Relaxed structures from a DFT study of NiCp2 adsorbed on Ni-terminated δ-Ni2Si(100) (axes b < a < c)

They can include metastable forms and reference structures, such as a clean host or a free molecule. Learned potentials proposed many of the starting structures, and made any amorphous part.

A slab (C10H10Ni73Si36), relaxed in rev-vdW-DF2 with the first 48 atoms held:
129
Lattice="13.1821 0 0 -5.6624 11.904 0 0 0 25" pbc="T T F"
Ni -0.02 1.707 6
Ni 10.021 3.691 6
Ni 6.881 5.675 6
Ni 3.74 7.659 6
Ni 0.599 9.643 6
Ni -2.542 11.627 6
Ni 4.464 1.849 6.646
Ni 1.323 3.833 6.646
Ni -1.818 5.817 6.646
Ni 8.223 7.801 6.646
Ni 5.083 9.785 6.646
Ni 1.942 11.769 6.646
Si 8.826 1.8 6.872
Si 5.686 3.784 6.872
Si 2.545 5.768 6.872
Si -0.596 7.752 6.872
Si -3.737 9.736 6.872
Si 6.305 11.72 6.872
Si 2.235 1.8 7.232
Si -0.905 3.784 7.232
Si 9.136 5.768 7.232
Si 5.995 7.752 7.232
Si 2.854 9.736 7.232
Si -0.286 11.72 7.232
Ni 11.055 1.849 7.459
Ni 7.914 3.833 7.459
Ni 4.773 5.817 7.459
Ni 1.632 7.801 7.459
Ni -1.508 9.785 7.459
Ni -4.649 11.769 7.459
Ni 6.571 1.707 8.104
Ni 3.43 3.691 8.104
Ni 0.289 5.675 8.104
Ni -2.851 7.659 8.104
Ni 7.19 9.643 8.104
Ni 4.049 11.627 8.104
Ni 3.47 0.277 8.508
Ni 0.33 2.261 8.508
Ni 10.371 4.245 8.508
Ni 7.23 6.229 8.508
Ni 4.09 8.213 8.508
Ni 0.949 10.197 8.508
Ni 12.169 0.135 9.154
Ni 9.028 2.119 9.154
Ni 5.887 4.103 9.154
Ni 2.747 6.087 9.154
Ni -0.394 8.071 9.154
Ni -3.535 10.055 9.154
Si 1.533 4.146 9.341
Si -1.621 6.131 9.28
Si 8.416 8.129 9.349
Si 7.808 0.187 9.36
Si 4.67 2.168 9.358
Si 5.285 10.108 9.358
Si 1.189 0.143 9.79
Si 11.231 2.126 9.79
Si 8.088 4.111 9.793
Si 4.95 6.097 9.787
Si 1.814 8.078 9.788
Si -1.338 10.071 9.78
Ni 5.561 0.104 9.93
Ni 2.421 2.087 9.923
Ni -0.718 4.07 9.89
Ni 9.312 6.062 9.891
Ni 6.174 8.041 9.929
Ni 3.037 10.027 9.928
Ni 10.04 0.242 10.543
Ni 6.896 2.222 10.54
Ni 3.757 4.2 10.532
Ni 7.511 10.157 10.538
Ni 0.627 6.16 10.566
Ni -2.564 8.178 10.567
Ni 0.013 1.751 11.048
Ni 10.052 3.74 11.05
Ni 6.906 5.722 11.044
Ni 3.769 7.707 11.04
Ni 0.63 9.688 11.037
Ni -2.512 11.687 11.036
Ni -1.828 5.792 11.485
Ni 4.449 1.824 11.589
Ni 1.29 3.819 11.573
Ni 8.214 7.77 11.586
Ni 5.066 9.761 11.587
Ni 1.932 11.749 11.59
Si -0.633 7.702 12.024
Si 2.214 1.784 12.25
Ni 11.039 1.824 12.221
Si -0.92 3.786 12.206
Ni 7.893 3.797 12.218
Si 9.131 5.744 12.2
Ni 4.743 5.782 12.211
Ni 1.622 7.768 12.227
Ni -1.536 9.774 12.2
Ni -4.664 11.724 12.215
Si 8.78 1.718 12.323
Si 5.634 3.703 12.315
Si 2.478 5.676 12.261
Si 5.982 7.729 12.256
Si -3.792 9.632 12.322
Si 2.842 9.719 12.259
Si 6.255 11.641 12.306
Si -0.29 11.706 12.261
Ni 6.545 1.665 12.913
Ni 3.391 3.648 12.891
Ni -2.826 7.581 12.944
Ni 7.157 9.594 12.903
Ni 4.025 11.582 12.911
Ni 0.221 5.697 13.003
C -0.525 5.249 14.894
C 0.218 6.474 14.942
H -3.031 7.618 14.927
H 10.415 4.898 15.011
C -2.081 7.036 14.952
C -1.943 5.607 15.098
H -0.127 4.282 15.203
C -0.754 7.554 15.183
H -0.5 8.614 15.188
H 1.256 6.55 15.264
Ni -1.669 6.681 16.816
H 10.599 4.525 18.404
H 9.03 6.728 18.375
C -2.233 5.553 18.464
C -3.07 6.723 18.465
C -2.228 7.853 18.535
H -2.542 8.893 18.515
C -0.87 5.964 18.609
C -0.863 7.389 18.598
H -0.003 5.313 18.674
H 0.017 8.024 18.657

A slab (C10H10Ni73Si36), relaxed in rev-vdW-DF2 with the first 48 atoms held:
129
Lattice="13.1821 0 0 -5.6624 11.904 0 0 0 25" pbc="T T F"
Ni -0.02 1.707 6
Ni 10.021 3.691 6
Ni 6.881 5.675 6
Ni 3.74 7.659 6
Ni 0.599 9.643 6
Ni -2.542 11.627 6
Ni 4.464 1.849 6.646
Ni 1.323 3.833 6.646
Ni -1.818 5.817 6.646
Ni 8.223 7.801 6.646
Ni 5.083 9.785 6.646
Ni 1.942 11.769 6.646
Si 8.826 1.8 6.872
Si 5.686 3.784 6.872
Si 2.545 5.768 6.872
Si -0.596 7.752 6.872
Si -3.737 9.736 6.872
Si 6.305 11.72 6.872
Si 2.235 1.8 7.232
Si -0.905 3.784 7.232
Si 9.136 5.768 7.232
Si 5.995 7.752 7.232
Si 2.854 9.736 7.232
Si -0.286 11.72 7.232
Ni 11.055 1.849 7.459
Ni 7.914 3.833 7.459
Ni 4.773 5.817 7.459
Ni 1.632 7.801 7.459
Ni -1.508 9.785 7.459
Ni -4.649 11.769 7.459
Ni 6.571 1.707 8.104
Ni 3.43 3.691 8.104
Ni 0.289 5.675 8.104
Ni -2.851 7.659 8.104
Ni 7.19 9.643 8.104
Ni 4.049 11.627 8.104
Ni 3.47 0.277 8.508
Ni 0.33 2.261 8.508
Ni 10.371 4.245 8.508
Ni 7.23 6.229 8.508
Ni 4.09 8.213 8.508
Ni 0.949 10.197 8.508
Ni 12.169 0.135 9.154
Ni 9.028 2.119 9.154
Ni 5.887 4.103 9.154
Ni 2.747 6.087 9.154
Ni -0.394 8.071 9.154
Ni -3.535 10.055 9.154
Si 7.817 0.179 9.35
Si 4.663 2.162 9.28
Si 1.516 4.158 9.341
Si -1.618 6.14 9.358
Si 8.427 8.124 9.36
Si 5.287 10.106 9.358
Si 1.188 0.144 9.79
Si 11.23 2.127 9.79
Si 8.098 4.11 9.78
Si 4.946 6.1 9.787
Si 1.809 8.081 9.787
Si -1.332 10.062 9.793
Ni 5.566 0.101 9.891
Ni 2.413 2.092 9.89
Ni -0.726 4.075 9.923
Ni 9.317 6.059 9.93
Ni 6.18 8.042 9.928
Ni 3.039 10.022 9.929
Ni 10.038 0.234 10.538
Ni 0.609 6.189 10.532
Ni -2.526 8.174 10.54
Ni 7.518 10.163 10.543
Ni 6.916 2.19 10.567
Ni 3.723 4.204 10.565
Ni 0.005 1.756 11.048
Ni 10.063 3.744 11.036
Ni 6.908 5.722 11.037
Ni 3.77 7.706 11.04
Ni 0.63 9.687 11.044
Ni -2.512 11.676 11.05
Ni 4.445 1.83 11.486
Ni 1.324 3.797 11.573
Ni -1.834 5.793 11.589
Ni 8.21 7.783 11.59
Ni 5.068 9.759 11.587
Ni 1.918 11.747 11.586
Si 5.657 3.729 12.023
Si 2.244 1.788 12.207
Ni 11.02 1.816 12.215
Si -0.911 3.758 12.25
Ni 7.916 3.804 12.199
Ni 4.748 5.794 12.227
Ni 1.614 7.759 12.211
Ni -1.531 9.751 12.218
Ni -4.665 11.745 12.221
Si -0.306 11.706 12.201
Si 8.757 1.706 12.322
Si 2.491 5.668 12.261
Si 9.125 5.758 12.261
Si -0.647 7.67 12.315
Si 5.985 7.734 12.259
Si -3.79 9.659 12.323
Si 2.839 9.714 12.256
Si 6.255 11.641 12.306
Ni 6.49 1.697 12.944
Ni 0.267 5.621 12.89
Ni -2.879 7.617 12.913
Ni 7.16 9.602 12.911
Ni 4.019 11.577 12.903
Ni 3.48 3.639 13.002
H 6.614 1.53 14.93
C 3.399 2.779 14.896
C 4.187 3.976 14.941
H 4.043 0.604 15.018
C 5.681 2.14 14.953
C 4.33 1.653 15.101
H 2.355 2.726 15.206
C 5.58 3.562 15.181
H 6.428 4.246 15.183
H 3.812 4.947 15.26
Ni 5.183 2.366 16.817
H 6.066 0.055 18.374
H 3.466 0.801 18.425
C 5.703 1.075 18.464
C 4.318 1.475 18.476
C 6.491 2.243 18.535
H 7.576 2.292 18.509
C 4.256 2.895 18.615
C 5.601 3.373 18.59
H 5.906 4.416 18.641
H 3.356 3.499 18.683

A slab (C10H10Ni73Si36, net moment 0.6 μB), relaxed in rev-vdW-DF2 with the first 48 atoms held:
129
Lattice="13.1821 0 0 -5.6624 11.904 0 0 0 25" pbc="T T F"
Ni -0.02 1.707 6
Ni 10.021 3.691 6
Ni 6.881 5.675 6
Ni 3.74 7.659 6
Ni 0.599 9.643 6
Ni -2.542 11.627 6
Ni 4.464 1.849 6.646
Ni 1.323 3.833 6.646
Ni -1.818 5.817 6.646
Ni 8.223 7.801 6.646
Ni 5.083 9.785 6.646
Ni 1.942 11.769 6.646
Si 8.826 1.8 6.872
Si 5.686 3.784 6.872
Si 2.545 5.768 6.872
Si -0.596 7.752 6.872
Si -3.737 9.736 6.872
Si 6.305 11.72 6.872
Si 2.235 1.8 7.232
Si -0.905 3.784 7.232
Si 9.136 5.768 7.232
Si 5.995 7.752 7.232
Si 2.854 9.736 7.232
Si -0.286 11.72 7.232
Ni 11.055 1.849 7.459
Ni 7.914 3.833 7.459
Ni 4.773 5.817 7.459
Ni 1.632 7.801 7.459
Ni -1.508 9.785 7.459
Ni -4.649 11.769 7.459
Ni 6.571 1.707 8.104
Ni 3.43 3.691 8.104
Ni 0.289 5.675 8.104
Ni -2.851 7.659 8.104
Ni 7.19 9.643 8.104
Ni 4.049 11.627 8.104
Ni 3.47 0.277 8.508
Ni 0.33 2.261 8.508
Ni 10.371 4.245 8.508
Ni 7.23 6.229 8.508
Ni 4.09 8.213 8.508
Ni 0.949 10.197 8.508
Ni 12.169 0.135 9.154
Ni 9.028 2.119 9.154
Ni 5.887 4.103 9.154
Ni 2.747 6.087 9.154
Ni -0.394 8.071 9.154
Ni -3.535 10.055 9.154
Si -1.621 6.129 9.252
Si 7.809 0.188 9.36
Si 4.668 2.171 9.363
Si 1.537 4.147 9.359
Si 8.415 8.129 9.36
Si 5.285 10.107 9.363
Si 1.189 0.143 9.79
Si 11.233 2.124 9.792
Si 8.086 4.112 9.792
Si 4.949 6.096 9.79
Si 1.82 8.08 9.781
Si -1.337 10.074 9.781
Ni 5.563 0.106 9.931
Ni 2.419 2.089 9.932
Ni -0.715 4.069 9.88
Ni 9.312 6.062 9.88
Ni 6.177 8.041 9.932
Ni 3.037 10.029 9.931
Ni 10.041 0.24 10.541
Ni 6.896 2.226 10.541
Ni 3.753 4.202 10.538
Ni 7.513 10.154 10.538
Ni 0.643 6.155 10.565
Ni -2.571 8.184 10.566
Ni 0.017 1.753 11.047
Ni 10.047 3.732 11.049
Ni 6.906 5.728 11.047
Ni 3.78 7.713 11.036
Ni 0.63 9.692 11.038
Ni -2.51 11.687 11.036
Ni -1.833 5.793 11.449
Ni 4.446 1.827 11.593
Ni 1.278 3.832 11.605
Ni 8.242 7.76 11.606
Ni 5.07 9.76 11.593
Ni 1.935 11.758 11.591
Si -0.616 7.72 11.941
Ni 11.039 1.817 12.22
Si -0.938 3.787 12.188
Ni 7.892 3.805 12.22
Si 9.153 5.739 12.187
Ni 4.734 5.786 12.213
Ni 1.637 7.772 12.212
Ni -1.537 9.777 12.212
Ni -4.66 11.72 12.213
Si 8.779 1.725 12.332
Si 2.212 1.787 12.258
Si 5.632 3.708 12.315
Si 2.463 5.675 12.327
Si 5.993 7.726 12.258
Si -3.786 9.621 12.328
Si 2.844 9.727 12.263
Si 6.26 11.638 12.315
Si -0.29 11.707 12.263
Ni 6.543 1.67 12.914
Ni 3.393 3.647 12.904
Ni 7.166 9.591 12.904
Ni 4.027 11.586 12.913
Ni 0.162 5.744 12.991
Ni -2.735 7.573 12.992
C -0.271 6.869 14.741
C -1.532 7.663 14.743
C -0.632 5.482 14.98
C -2.628 6.739 14.981
H 0.688 7.316 14.999
H -1.542 8.722 15
C -2.066 5.418 15.175
H 9.534 7.011 15.25
H 10.537 4.499 15.265
H 0.054 4.68 15.251
Ni -1.413 6.461 16.741
H 0.958 6.861 18.342
H -0.871 8.852 18.272
C -0.119 6.739 18.416
C -1.089 7.792 18.374
C -0.816 5.505 18.544
C -2.385 7.211 18.503
H -3.33 7.747 18.501
H -0.368 4.516 18.59
C -2.221 5.795 18.58
H 10.163 5.063 18.666

A slab (C10H10Ni73Si36), relaxed in rev-vdW-DF2 with the first 48 atoms held:
129
Lattice="13.1821 0 0 -5.6624 11.904 0 0 0 25" pbc="T T F"
Ni -0.02 1.707 6
Ni 10.021 3.691 6
Ni 6.881 5.675 6
Ni 3.74 7.659 6
Ni 0.599 9.643 6
Ni -2.542 11.627 6
Ni 4.464 1.849 6.646
Ni 1.323 3.833 6.646
Ni -1.818 5.817 6.646
Ni 8.223 7.801 6.646
Ni 5.083 9.785 6.646
Ni 1.942 11.769 6.646
Si 8.826 1.8 6.872
Si 5.686 3.784 6.872
Si 2.545 5.768 6.872
Si -0.596 7.752 6.872
Si -3.737 9.736 6.872
Si 6.305 11.72 6.872
Si 2.235 1.8 7.232
Si -0.905 3.784 7.232
Si 9.136 5.768 7.232
Si 5.995 7.752 7.232
Si 2.854 9.736 7.232
Si -0.286 11.72 7.232
Ni 11.055 1.849 7.459
Ni 7.914 3.833 7.459
Ni 4.773 5.817 7.459
Ni 1.632 7.801 7.459
Ni -1.508 9.785 7.459
Ni -4.649 11.769 7.459
Ni 6.571 1.707 8.104
Ni 3.43 3.691 8.104
Ni 0.289 5.675 8.104
Ni -2.851 7.659 8.104
Ni 7.19 9.643 8.104
Ni 4.049 11.627 8.104
Ni 3.47 0.277 8.508
Ni 0.33 2.261 8.508
Ni 10.371 4.245 8.508
Ni 7.23 6.229 8.508
Ni 4.09 8.213 8.508
Ni 0.949 10.197 8.508
Ni 12.169 0.135 9.154
Ni 9.028 2.119 9.154
Ni 5.887 4.103 9.154
Ni 2.747 6.087 9.154
Ni -0.394 8.071 9.154
Ni -3.535 10.055 9.154
Si 4.658 2.161 9.273
Si 7.816 0.18 9.355
Si 1.516 4.158 9.359
Si -1.614 6.139 9.36
Si 8.428 8.124 9.361
Si 5.287 10.106 9.358
Si 1.186 0.144 9.793
Si 11.228 2.128 9.79
Si 8.099 4.111 9.782
Si 4.946 6.108 9.775
Si 1.809 8.077 9.79
Si -1.331 10.061 9.791
Ni 5.565 0.102 9.894
Ni 2.41 2.091 9.904
Ni -0.725 4.072 9.931
Ni 9.319 6.061 9.928
Ni 6.183 8.043 9.929
Ni 3.038 10.023 9.924
Ni 10.035 0.231 10.535
Ni 0.613 6.185 10.539
Ni -2.522 8.175 10.542
Ni 7.516 10.16 10.54
Ni 6.919 2.184 10.57
Ni 3.717 4.22 10.556
Ni -0.005 1.753 11.049
Ni 10.056 3.749 11.036
Ni 6.915 5.73 11.033
Ni 3.774 7.728 11.03
Ni 0.636 9.681 11.046
Ni -2.513 11.67 11.046
Ni 4.452 1.823 11.474
Ni 1.324 3.792 11.602
Ni -1.83 5.793 11.59
Ni 8.217 7.789 11.594
Ni 5.071 9.765 11.588
Ni 1.904 11.754 11.595
Si 5.663 3.763 11.945
Si 2.236 1.769 12.222
Ni 11.004 1.822 12.214
Ni 7.914 3.802 12.212
Ni 4.743 5.819 12.196
Ni 1.627 7.747 12.213
Ni -1.526 9.752 12.22
Ni -4.669 11.733 12.216
Si -0.31 11.708 12.202
Si 8.735 1.702 12.31
Si -0.916 3.757 12.258
Si 2.492 5.648 12.334
Si 9.127 5.758 12.26
Si -0.637 7.671 12.31
Si 5.994 7.745 12.262
Si -3.782 9.657 12.332
Si 2.837 9.717 12.252
Si 6.254 11.651 12.309
Ni 3.497 3.598 12.935
Ni 0.26 5.622 12.907
Ni -2.871 7.614 12.914
Ni 7.162 9.609 12.914
Ni 4.015 11.581 12.896
Ni 6.421 1.753 12.992
C 5.237 1.814 14.767
H 4.774 0.839 14.908
H 3.371 3.136 14.935
C 4.476 3.067 14.925
C 6.612 2.119 15.026
H 5.178 5.21 15.122
C 5.399 4.145 15.167
H 7.35 1.394 15.368
C 6.677 3.542 15.373
H 7.604 4.091 15.537
Ni 5.295 3.233 16.892
H 2.967 2.206 18.193
C 3.935 2.66 18.39
H 5.305 0.88 18.527
H 3.439 4.854 18.473
C 5.168 1.957 18.567
C 4.182 4.065 18.551
C 6.187 2.933 18.756
C 5.57 4.237 18.763
H 7.246 2.733 18.897
H 6.09 5.183 18.887
